Relaxed structures from a DFT study of these cases:
- solid Hf(C5Me5)(BH4)3; molecular crystal, 2 formula units per primitive cell, hypothetical packing copied from the Zr analogue
- gaseous Hf(C5Me5)(BH4)3; 2 formula units per primitive cell, hypothetical packing copied from the Zr analogue

They can include metastable forms, forms that only their symmetry keeps from distorting, and reference structures, such as a clean host or a free molecule. Many lattices were held, and may come from another functional.

The crystal (HfB3C10H27), relaxed in rev-vdW-DF2 with the lattice free:
{"group": "P-1", "cell": {"a": 6.956, "b": 8.35, "c": 13.331, "alpha": 84.2, "beta": 88.78, "gamma": 66.73}, "sites": [["B", "2i", 0.1523, 0.0623, 0.201], ["B", "2i", 0.253, 0.7155, 0.41], ["B", "2i", 0.3018, 0.6062, 0.1485], ["C", "2i", 0.1411, 0.4919, 0.6797], ["C", "2i", 0.1777, 0.3457, 0.9114], ["C", "2i", 0.1872, 0.3063, 0.7198], ["C", "2i", 0.2053, 0.2396, 0.824], ["C", "2i", 0.2429, 0.1614, 0.6604], ["C", "2i", 0.264, 0.1719, 0.5482], ["C", "2i", 0.2687, 0.0539, 0.8289], ["C", "2i", 0.2924, 0.0056, 0.7277], ["C", "2i", 0.3263, 0.9283, 0.9225], ["C", "2i", 0.3813, 0.822, 0.6989], ["H", "2i", 0.0402, 0.5861, 0.7299], ["H", "2i", 0.0439, 0.072, 0.2782], ["H", "2i", 0.0545, 0.478, 0.8959], ["H", "2i", 0.0617, 0.0142, 0.1375], ["H", "2i", 0.0652, 0.5246, 0.6046], ["H", "2i", 0.1019, 0.8618, 0.4043], ["H", "2i", 0.1361, 0.2835, 0.9804], ["H", "2i", 0.1449, 0.2932, 0.511], ["H", "2i", 0.1581, 0.2011, 0.1715], ["H", "2i", 0.1611, 0.7403, 0.1049], ["H", "2i", 0.1814, 0.6157, 0.3754], ["H", "2i", 0.2075, 0.5511, 0.2155], ["H", "2i", 0.2422, 0.9894, 0.9886], ["H", "2i", 0.2491, 0.0607, 0.5163], ["H", "2i", 0.2883, 0.5122, 0.6714], ["H", "2i", 0.2941, 0.8112, 0.9146], ["H", "2i", 0.3146, 0.6645, 0.4953], ["H", "2i", 0.3171, 0.8116, 0.6262], ["H", "2i", 0.324, 0.3613, 0.9273], ["H", "2i", 0.3248, 0.9432, 0.22], ["H", "2i", 0.3522, 0.7306, 0.7563], ["H", "2i", 0.3823, 0.4991, 0.0903], ["H", "2i", 0.3858, 0.7294, 0.3515], ["H", "2i", 0.4183, 0.1725, 0.5278], ["H", "2i", 0.4211, 0.6549, 0.1911], ["H", "2i", 0.447, 0.2233, 0.3083], ["H", "2i", 0.4955, 0.8829, 0.9388], ["Hf", "2i", 0.0871, 0.8125, 0.2519]]}

A free molecule (3 B, 10 C, 27 H and 1 Hf atoms), relaxed in rev-vdW-DF2:
41
pbc="F F F"
H 2.388 -2.309 -1.82
H 1.55 -2.971 -0.401
H 2.863 -1.797 -0.185
H 3.17 1.173 -1.709
H 3.359 0.409 -0.115
H 2.676 2.042 -0.24
H -1.141 -2.526 -2.57
H -2.145 -2.305 -1.12
H -0.619 -3.204 -1.012
H 0.082 2.922 -2.396
H 0.822 3.216 -0.807
H -0.939 3.064 -0.948
H -2.405 0.631 -2.836
H -2.656 1.55 -1.337
H -3.045 -0.183 -1.393
H -2.662 -2.382 1.862
H -1.414 3.173 2.039
H 2.628 -0.686 3
H -2.201 -0.683 0.861
H -1.518 -0.917 2.724
H -0.779 -2.008 1.223
H -1.018 1.31 2.795
H 0.136 2.07 1.354
H -1.71 1.504 0.931
H 0.635 -0.245 3.192
H 1.267 -1.35 1.657
H 1.7 0.575 1.718
C 2.003 -2.059 -0.816
C 2.701 1.051 -0.717
C -1.108 -2.339 -1.483
C 0.018 2.674 -1.322
C -2.33 0.579 -1.736
C 1.015 -0.934 -0.905
C 1.329 0.464 -0.861
C -0.375 -1.064 -1.205
C 0.132 1.193 -1.133
C -0.927 0.25 -1.324
B -1.833 -1.531 1.707
B -1.026 2.06 1.822
B 1.594 -0.436 2.448
Hf -0.217 0.015 1.057

A free molecule (3 B, 10 C, 27 H and 1 Hf atoms), relaxed in rev-vdW-DF2:
41
pbc="F F F"
H 2.423 -2.238 -1.866
H 1.582 -2.961 -0.478
H 2.867 -1.768 -0.21
H 3.101 1.258 -1.767
H 3.354 0.445 -0.207
H 2.635 2.066 -0.256
H -1.155 -2.558 -2.536
H -2.139 -2.335 -1.073
H -0.602 -3.215 -0.98
H 0.023 2.919 -2.402
H 0.746 3.224 -0.807
H -1.012 3.044 -0.962
H -2.719 1.489 -1.247
H -3.066 -0.249 -1.374
H -2.462 0.643 -2.787
H -2.778 -2.226 1.896
H -1.16 3.229 2.104
H 2.631 -0.918 2.929
H -0.887 -1.971 1.226
H -2.225 -0.555 0.895
H -1.526 -0.844 2.744
H -0.862 1.338 2.831
H 0.298 2.038 1.363
H -1.593 1.595 0.99
H 0.683 -0.326 3.174
H 1.192 -1.464 1.617
H 1.773 0.421 1.678
C 2.02 -2.028 -0.86
C 2.665 1.092 -0.767
C -1.107 -2.361 -1.451
C -0.046 2.669 -1.329
C -2.373 0.544 -1.691
C 1.009 -0.923 -0.928
C 1.302 0.48 -0.888
C -0.385 -1.074 -1.194
C 0.089 1.19 -1.14
C -0.958 0.233 -1.308
B -1.899 -1.43 1.73
B -0.85 2.097 1.865
B 1.607 -0.584 2.405
Hf -0.197 0.012 1.059

A free molecule (3 B, 10 C, 27 H and 1 Hf atoms), relaxed in rev-vdW-DF2:
41
pbc="F F F"
H -2.579 -1.514 2.308
H -3.17 -0.3 1.152
H -2.169 0.199 2.531
H 0.681 -1.461 3.42
H -0.017 0.173 3.373
H 1.681 -0.077 2.929
H -2.572 -2.567 -1.065
H -2.002 -1.466 -2.337
H -3.069 -0.86 -1.056
H 2.854 -2.311 0.886
H 3.08 -0.571 1.157
H 3.119 -1.223 -0.494
H 0.945 -3.083 -1.985
H 1.823 -1.578 -2.337
H 0.154 -1.782 -2.901
H -3.018 2.229 -1.497
H 2.4 1.434 -2.915
H 1.071 3.067 2.372
H -1.45 0.981 -1.768
H -1.093 2.844 -1.154
H -1.948 1.514 0.066
H 1.124 2.519 -1.734
H 2.065 0.926 -0.985
H 0.625 0.676 -2.312
H 0.567 3.175 0.389
H -0.346 1.858 1.582
H 1.549 1.58 1.086
C -2.31 -0.586 1.774
C 0.674 -0.51 2.86
C -2.228 -1.537 -1.264
C 2.623 -1.31 0.482
C 0.839 -1.987 -2.067
C -1.075 -0.797 0.951
C 0.266 -0.757 1.441
C -1.034 -1.221 -0.417
C 1.14 -1.122 0.372
C 0.334 -1.421 -0.775
B -1.921 1.938 -1.112
B 1.591 1.422 -2.032
B 0.727 2.477 1.388
Hf 0.069 1.029 -0.314
